Relaxed structures: R-3m Th3N4(0001) on Cm B4C(010)

6 cells of Th3N4(0001) on 2 of B4C(010), with [2-1-10] along [101]; the film is strained by +3.9% and −4.5% in the plane and +0.4% along its normal. The learned potential PET-MAD placed the film on the substrate, for up to three pairs of terminations. DFT then relaxed up to 6 Å on each side of the interface, with the rest of the substrate held and the rest of the film rigid, and the same atoms of each slab alone.

The interface (144 B, 36 C, 48 N and 36 Th atoms), relaxed in r2SCAN+rVV10:
264
Lattice="0.8306 7.6664 0 -10.0826 0 0 0 0 48" pbc="T T F"
B -7.078 4.873 6.816
B -2.037 4.873 6.816
B -5.673 5.702 6.808
B -0.632 5.702 6.808
B -5.674 4.168 7.342
B -0.633 4.168 7.342
B -7.071 6.408 7.352
B -2.03 6.408 7.352
B -6.783 1.477 7.87
B -1.742 1.477 7.87
B -7.187 3.764 8.118
B -2.145 3.764 8.118
C -8.024 5.303 8.148
B -4.579 5.272 8.129
C -2.983 5.303 8.148
B 0.462 5.272 8.129
B -5.524 6.823 8.104
B -0.483 6.823 8.104
C -5.774 0.559 8.23
C -0.733 0.559 8.23
C -7.809 2.388 8.222
C -2.768 2.388 8.222
B -5.618 4.009 9.065
B -0.577 4.009 9.065
B -7.111 6.585 9.061
B -2.07 6.585 9.061
B -5 1.019 9.479
B 0.041 1.019 9.479
B -8.55 1.908 9.486
B -3.508 1.908 9.486
B -7.123 4.847 9.568
B -2.081 4.847 9.568
B -5.606 5.761 9.552
B -0.565 5.761 9.552
B -8.56 0.198 10.029
B -3.519 0.198 10.029
B -5.004 2.723 10.036
B 0.037 2.723 10.036
B -5.045 0.007 10.925
B -0.004 0.007 10.925
B -7.541 1.413 10.928
B -2.5 1.413 10.928
C -5.901 1.499 10.934
C -0.86 1.499 10.934
B -8.512 2.926 10.921
B -3.47 2.926 10.921
C -7.828 4.381 10.928
C -2.786 4.381 10.928
C -4.94 6.261 10.921
C 0.101 6.261 10.921
B -8.908 5.317 10.972
B -3.866 5.317 10.972
B -8.553 0.189 11.834
B -3.511 0.189 11.834
B -5.011 2.734 11.825
B 0.03 2.734 11.825
B -8.547 1.923 12.348
B -3.506 1.923 12.348
B -7.108 4.849 12.284
B -2.067 4.849 12.284
B -5.611 5.756 12.298
B -0.57 5.756 12.298
B -5.003 1.016 12.362
B 0.039 1.016 12.362
B -5.617 4.022 12.812
B -0.575 4.022 12.812
B -7.117 6.567 12.821
B -2.075 6.567 12.821
C -5.735 0.557 13.721
C -0.693 0.557 13.721
B -6.824 1.486 13.721
B -1.782 1.486 13.721
C -7.887 2.435 13.721
C -2.846 2.435 13.721
B -7.147 3.832 13.721
B -2.106 3.832 13.721
C -8.003 5.339 13.721
B -4.614 5.252 13.721
C -2.962 5.339 13.721
B 0.427 5.252 13.721
B -5.578 6.772 13.721
B -0.537 6.772 13.721
B -5.617 4.022 14.63
B -0.575 4.022 14.63
B -7.117 6.567 14.621
B -2.075 6.567 14.621
B -5.003 1.016 15.08
B 0.039 1.016 15.08
B -8.547 1.923 15.094
B -3.506 1.923 15.094
B -5.611 5.756 15.143
B -0.57 5.756 15.143
B -7.108 4.849 15.157
B -2.067 4.849 15.157
B -8.553 0.189 15.608
B -3.511 0.189 15.608
B -5.011 2.734 15.616
B 0.03 2.734 15.616
B -7.55 1.418 16.517
B -2.509 1.418 16.517
C -5.897 1.506 16.517
C -0.856 1.506 16.517
B -8.514 2.938 16.517
B -3.473 2.938 16.517
C -7.84 4.39 16.517
C -2.799 4.39 16.517
B -8.929 5.319 16.517
B -3.888 5.319 16.517
C -4.951 6.268 16.517
C 0.09 6.268 16.517
B -4.211 7.665 16.517
B 0.83 7.665 16.517
B -8.553 0.189 17.425
B -3.511 0.189 17.425
B -5.011 2.734 17.417
B 0.03 2.734 17.417
B -8.547 1.923 17.939
B -3.506 1.923 17.939
B -7.108 4.849 17.876
B -2.067 4.849 17.876
B -5.611 5.756 17.89
B -0.57 5.756 17.89
B -5.003 1.016 17.953
B 0.039 1.016 17.953
B -5.617 4.022 18.404
B -0.575 4.022 18.404
B -7.117 6.567 18.412
B -2.075 6.567 18.412
C -5.74 0.546 19.283
C -0.692 0.554 19.318
B -6.839 1.477 19.295
B -1.771 1.487 19.309
C -7.894 2.439 19.313
C -2.831 2.434 19.305
B -7.15 3.841 19.31
B -2.104 3.84 19.328
B 0.426 5.245 19.321
C -8.005 5.332 19.295
B -4.61 5.266 19.312
C -2.962 5.345 19.313
B -5.584 6.762 19.312
B -0.535 6.764 19.334
B -5.605 4.049 20.169
B -7.13 6.537 20.187
B -2.067 6.563 20.242
B -0.582 4.013 20.26
B -4.99 1.004 20.604
B 0.025 0.993 20.693
B -8.571 1.908 20.672
B -3.478 1.909 20.683
B -7.092 4.828 20.777
B -2.084 4.866 20.778
B -0.565 5.738 20.788
B -5.625 5.768 20.77
B -8.561 0.147 21.135
B -5.008 2.755 21.056
B -3.498 0.205 21.255
B 0.034 2.712 21.301
C -5.919 1.526 21.915
B -7.533 1.357 21.984
B -3.48 3.001 22.038
B -5.111 0.014 22.084
B -8.426 2.884 22.134
C -7.824 4.317 22.063
C -2.864 4.43 22.079
B -8.894 5.237 22.079
C -4.994 6.312 22.133
B -9.227 7.563 22.081
B -2.493 1.437 22.18
C -0.835 1.478 22.169
C 0.117 6.189 22.164
B -3.941 5.365 22.273
B -5.085 2.719 22.731
B -8.492 0.076 22.901
B -3.669 0.253 23.117
B 0.255 2.712 23.168
B -5.125 1.25 23.349
B 0.077 0.891 23.523
B -8.28 1.693 23.514
B -3.627 2.108 23.52
N -2.794 6.836 24.145
N -0.058 3.699 24.236
Th -2.097 4.718 24.477
Th -8.851 5.893 24.648
Th -5.583 7.197 24.744
N -0.562 0.387 24.767
N -7.461 1.794 24.782
N -3.377 2.812 24.836
Th -5.72 3.246 25.438
N -6.752 5.331 25.361
Th -2.732 0.672 25.72
Th -9.445 2.071 25.905
N -4.982 1.067 27.051
N -1.379 6.383 27.109
N -1.346 2.062 27.381
N -4.647 4.615 27.414
N -7.797 7.517 27.372
N -8.229 3.403 27.491
Th -6.882 5.295 28.193
Th -3.361 6.388 28.452
Th -7.234 1.342 28.58
Th -3.811 2.671 28.56
Th 0.16 7.663 28.594
Th -0.227 3.818 28.698
N -2.865 0.461 29.723
N -9.448 1.738 29.723
N -5.949 3.016 29.723
N -2.45 4.294 29.723
N -9.033 5.572 29.723
N -5.534 6.849 29.723
Th -5.08 0.781 31.581
Th -1.581 2.059 31.581
Th -8.164 3.336 31.581
Th -4.665 4.614 31.581
Th -1.165 5.892 31.581
Th -7.749 7.17 31.581
N -0.671 0.027 32.154
N -7.254 1.305 32.154
N -3.755 2.583 32.154
N -0.255 3.861 32.154
N -6.838 5.138 32.154
N -3.339 6.416 32.154
N -5.071 0.839 34.037
N -1.572 2.117 34.037
N -8.155 3.394 34.037
N -4.656 4.672 34.037
N -1.156 5.95 34.037
N -7.74 7.228 34.037
Th -0.662 0.087 34.612
Th -7.245 1.365 34.612
Th -3.746 2.643 34.612
Th -0.247 3.92 34.612
Th -6.83 5.198 34.612
Th -3.331 6.476 34.612
N -2.88 0.401 36.468
N -9.464 1.679 36.468
N -5.964 2.957 36.468
N -2.465 4.235 36.468
N -9.048 5.512 36.468
N -5.549 6.79 36.468
Th -5.039 0.722 37.681
Th -1.54 1.999 37.681
Th -8.123 3.277 37.681
Th -4.624 4.555 37.681
Th -1.124 5.833 37.681
Th -7.708 7.11 37.681
N -7.265 1.224 38.865
N -3.766 2.502 38.865
N -0.266 3.779 38.865
N -6.85 5.057 38.865
N -3.35 6.335 38.865
N 0.149 7.613 38.865
Th -9.544 1.258 40.735
Th -6.044 2.535 40.735
Th -2.545 3.813 40.735
Th -9.129 5.091 40.735
Th -5.629 6.369 40.735
Th -2.13 7.646 40.735
N -5.127 0.508 41.3
N -1.628 1.786 41.3
N -8.211 3.063 41.3
N -4.712 4.341 41.3
N -1.213 5.619 41.3
N -7.796 6.897 41.3

The strained slab of R-3m Th3N4(0001) alone (48 N and 36 Th atoms), relaxed in r2SCAN+rVV10:
84
Lattice="0.8306 7.6664 0 -10.0826 0 0 0 0 30.24" pbc="T T F"
N -0.72 0.16 6.972
N -7.303 1.438 6.971
N -3.804 2.715 6.972
N -0.304 3.993 6.972
N -6.888 5.271 6.971
N -3.388 6.549 6.972
Th -2.892 0.682 7.505
Th -9.475 1.959 7.505
Th -5.976 3.237 7.505
Th -2.477 4.515 7.505
Th -9.06 5.793 7.505
Th -5.56 7.07 7.505
N -5.142 0.807 9.361
N -1.643 2.084 9.361
N -8.226 3.362 9.361
N -4.727 4.64 9.361
N -1.228 5.918 9.361
N -7.811 7.195 9.361
Th -7.347 1.266 10.541
Th -3.848 2.544 10.541
Th -0.348 3.822 10.541
Th -6.932 5.099 10.541
Th -3.432 6.377 10.541
Th 0.067 7.655 10.541
N -2.945 0.366 11.748
N -9.528 1.644 11.748
N -6.029 2.922 11.748
N -2.529 4.2 11.748
N -9.113 5.478 11.748
N -5.613 6.755 11.748
Th -5.159 0.687 13.607
Th -1.66 1.965 13.607
Th -8.243 3.242 13.607
Th -4.744 4.52 13.607
Th -1.245 5.798 13.607
Th -7.828 7.075 13.607
N -7.333 1.211 14.179
N -3.834 2.489 14.179
N -0.335 3.767 14.179
N -6.918 5.044 14.179
N -3.419 6.322 14.179
N 0.081 7.6 14.179
N -5.15 0.745 16.063
N -1.651 2.023 16.063
N -8.234 3.3 16.063
N -4.735 4.578 16.063
N -1.236 5.856 16.063
N -7.819 7.134 16.063
Th -7.325 1.271 16.637
Th -3.826 2.549 16.637
Th -0.326 3.826 16.637
Th -6.91 5.104 16.637
Th -3.41 6.382 16.637
Th 0.089 7.66 16.637
N -2.96 0.307 18.494
N -9.543 1.585 18.494
N -6.044 2.863 18.494
N -2.544 4.141 18.494
N -9.128 5.418 18.494
N -5.628 6.696 18.494
Th -5.118 0.628 19.706
Th -1.619 1.905 19.706
Th -8.202 3.183 19.706
Th -4.703 4.461 19.706
Th -1.204 5.739 19.706
Th -7.787 7.016 19.706
N -7.344 1.13 20.891
N -3.845 2.408 20.891
N -0.346 3.685 20.891
N -6.929 4.963 20.891
N -3.43 6.241 20.891
N 0.07 7.519 20.891
Th -9.623 1.164 22.76
Th -6.124 2.441 22.76
Th -2.625 3.719 22.76
Th -9.208 4.997 22.76
Th -5.709 6.275 22.76
Th -2.209 7.552 22.76
N -5.207 0.414 23.325
N -1.708 1.692 23.325
N -8.291 2.969 23.325
N -4.792 4.247 23.325
N -1.292 5.525 23.325
N -7.875 6.803 23.325

The interface (144 B, 36 C, 48 N and 36 Th atoms), relaxed in r2SCAN+rVV10:
264
Lattice="0.8306 7.6664 0 -10.0826 0 0 0 0 48" pbc="T T F"
B -8.148 0.155 6.761
B -3.107 0.155 6.761
B -8.437 1.666 7.01
B -3.396 1.666 7.01
B -9.61 0.518 7.39
B -4.569 0.518 7.39
B -7.136 6.344 7.503
B -2.095 6.344 7.503
B -7.037 1.214 7.854
B -1.996 1.214 7.854
C -5.767 0.466 8.246
C -0.726 0.466 8.246
C -7.85 2.494 8.155
C -2.809 2.494 8.155
B -7.181 3.897 8.31
B -2.14 3.897 8.31
C -8.033 5.29 8.307
C -2.992 5.29 8.307
B -5.606 6.657 8.3
B -0.565 6.657 8.3
B -4.647 5.214 8.42
B 0.395 5.214 8.42
B -5.651 4.025 9.184
B -0.61 4.025 9.184
B -7.118 6.535 9.255
B -2.076 6.535 9.255
B -5.028 1.012 9.604
B 0.013 1.012 9.604
B -8.519 1.953 9.594
B -3.478 1.953 9.594
B -7.12 4.85 9.763
B -2.079 4.85 9.763
B -5.651 5.741 9.771
B -0.61 5.741 9.771
B -8.549 0.205 10.142
B -3.508 0.205 10.142
B -5.026 2.73 10.126
B 0.015 2.73 10.126
B -7.539 1.423 11.031
B -2.498 1.423 11.031
C -5.902 1.492 11.031
C -0.86 1.492 11.031
B -8.513 2.927 11.047
B -3.472 2.927 11.047
B -5.047 0.014 11.051
B -0.006 0.014 11.051
C -7.85 4.367 11.089
C -2.809 4.367 11.089
B -8.925 5.31 11.091
B -3.884 5.31 11.091
C -4.933 6.282 11.08
C 0.108 6.282 11.08
B -5.011 2.734 11.949
B 0.03 2.734 11.949
B -8.553 0.189 11.958
B -3.511 0.189 11.958
B -7.108 4.849 12.409
B -2.067 4.849 12.409
B -5.611 5.756 12.422
B -0.57 5.756 12.422
B -5.003 1.016 12.486
B 0.039 1.016 12.486
B -8.547 1.923 12.472
B -3.506 1.923 12.472
B -5.617 4.022 12.936
B -0.575 4.022 12.936
B -7.117 6.567 12.945
B -2.075 6.567 12.945
C -5.735 0.557 13.845
C -0.693 0.557 13.845
B -6.824 1.486 13.845
B -1.782 1.486 13.845
C -7.887 2.435 13.845
C -2.846 2.435 13.845
B -7.147 3.832 13.845
B -2.106 3.832 13.845
C -8.003 5.339 13.845
B -4.614 5.252 13.845
C -2.962 5.339 13.845
B 0.427 5.252 13.845
B -5.578 6.772 13.845
B -0.537 6.772 13.845
B -7.117 6.567 14.745
B -2.075 6.567 14.745
B -5.617 4.022 14.754
B -0.575 4.022 14.754
B -5.003 1.016 15.204
B 0.039 1.016 15.204
B -8.547 1.923 15.218
B -3.506 1.923 15.218
B -7.108 4.849 15.281
B -2.067 4.849 15.281
B -5.611 5.756 15.268
B -0.57 5.756 15.268
B -8.553 0.189 15.732
B -3.511 0.189 15.732
B -5.011 2.734 15.741
B 0.03 2.734 15.741
B -7.55 1.418 16.641
B -2.509 1.418 16.641
C -5.897 1.506 16.641
C -0.856 1.506 16.641
B -8.514 2.938 16.641
B -3.473 2.938 16.641
C -7.84 4.39 16.641
C -2.799 4.39 16.641
B -8.929 5.319 16.641
B -3.888 5.319 16.641
C -4.951 6.268 16.641
C 0.09 6.268 16.641
B -4.211 7.665 16.641
B 0.83 7.665 16.641
B -8.553 0.189 17.549
B -3.511 0.189 17.549
B -5.011 2.734 17.541
B 0.03 2.734 17.541
B -7.108 4.849 18
B -2.067 4.849 18
B -5.611 5.756 18.014
B -0.57 5.756 18.014
B -5.003 1.016 18.077
B 0.039 1.016 18.077
B -8.547 1.923 18.063
B -3.506 1.923 18.063
B -5.617 4.022 18.528
B -0.575 4.022 18.528
B -7.117 6.567 18.536
B -2.075 6.567 18.536
C -0.72 0.547 19.383
C -5.76 0.55 19.391
B -6.843 1.488 19.432
B -1.809 1.476 19.42
C -2.851 2.446 19.44
C -7.889 2.459 19.424
B -2.105 3.84 19.443
B -7.155 3.851 19.444
B 0.432 5.252 19.437
B -5.578 6.763 19.448
B -0.542 6.765 19.441
C -8.002 5.339 19.451
B -4.607 5.255 19.462
C -2.959 5.338 19.464
B -5.624 4.033 20.337
B -0.576 4.032 20.329
B -7.112 6.57 20.363
B -2.076 6.56 20.372
B -5.018 1.024 20.712
B 0.025 1.019 20.698
B -8.595 1.922 20.745
B -3.523 1.905 20.795
B -2.068 4.832 20.9
B -7.094 4.858 20.914
B -0.533 5.74 20.866
B -5.57 5.77 20.912
B -8.605 0.21 21.27
B -3.601 0.194 21.296
B -5.062 2.727 21.259
B 0.012 2.723 21.265
B -0.042 0.052 22.142
B -7.607 1.408 22.1
C -5.988 1.424 22.126
C -0.925 1.391 22.14
B -5.131 0.026 22.153
B -2.576 1.401 22.225
B -3.545 2.947 22.233
B -8.557 2.829 22.267
C -2.663 4.332 22.302
B -8.713 5.272 22.329
C -4.891 6.204 22.338
C 0.226 6.217 22.257
C -7.686 4.266 22.399
B -3.652 5.338 22.924
B -0.109 2.587 22.971
B -5.201 2.716 22.957
B -1.46 4.261 23.372
B -3.732 1.722 23.536
B -6.487 4.061 23.564
B -5.335 5.407 23.598
B -0.507 5.788 23.598
B -0.677 3.205 24.364
N -3.976 5.338 24.361
N -0.212 6.475 24.818
N -3.912 1.336 24.907
N -7.146 3.623 24.947
Th -8.478 1.821 24.969
N -6.742 7.494 25.491
Th -1.789 0.936 25.602
Th -8.073 5.675 25.568
N -0.287 3.097 25.737
Th -4.932 3.411 25.716
Th -1.824 4.969 25.837
Th -4.522 7.317 25.754
N -2.263 7.218 27.141
N -5.944 1.744 27.267
N -2.819 3.127 27.289
N -9.836 0.68 27.364
N -5.79 5.603 27.401
N -9.134 4.834 27.517
Th -7.522 0.275 28.42
Th -0.428 2.823 28.37
Th -3.638 5.352 28.645
Th -3.959 1.534 28.694
Th -7.112 4.168 28.698
Th -0.035 6.675 28.688
N -1.805 1.133 29.788
N -8.388 2.41 29.788
N -4.889 3.688 29.788
N -1.389 4.966 29.788
N -7.973 6.244 29.788
N -4.473 7.521 29.788
Th -9.672 0.812 31.646
Th -6.173 2.09 31.646
Th -2.674 3.368 31.646
Th -9.257 4.646 31.646
Th -5.758 5.923 31.646
Th -2.258 7.201 31.646
N -7.499 0.288 32.219
N -3.999 1.566 32.219
N -0.5 2.844 32.219
N -7.083 4.121 32.219
N -3.584 5.399 32.219
N -0.085 6.677 32.219
N -9.681 0.754 34.102
N -6.182 2.032 34.102
N -2.683 3.31 34.102
N -9.266 4.588 34.102
N -5.767 5.865 34.102
N -2.267 7.143 34.102
Th -7.507 0.228 34.677
Th -4.008 1.506 34.677
Th -0.508 2.784 34.677
Th -7.091 4.062 34.677
Th -3.592 5.339 34.677
Th -0.093 6.617 34.677
N -1.789 1.192 36.533
N -8.373 2.47 36.533
N -4.873 3.747 36.533
N -1.374 5.025 36.533
N -7.957 6.303 36.533
N -4.458 7.581 36.533
Th -9.713 0.872 37.746
Th -6.214 2.149 37.746
Th -2.715 3.427 37.746
Th -9.298 4.705 37.746
Th -5.799 5.983 37.746
Th -2.299 7.26 37.746
N -7.487 0.369 38.93
N -3.988 1.647 38.93
N -0.489 2.925 38.93
N -7.072 4.203 38.93
N -3.573 5.48 38.93
N -0.073 6.758 38.93
Th -5.209 0.336 40.8
Th -1.709 1.613 40.8
Th -8.293 2.891 40.8
Th -4.793 4.169 40.8
Th -1.294 5.447 40.8
Th -7.877 6.724 40.8
N -9.625 1.085 41.365
N -6.126 2.363 41.365
N -2.626 3.641 41.365
N -9.21 4.918 41.365
N -5.71 6.196 41.365
N -2.211 7.474 41.365
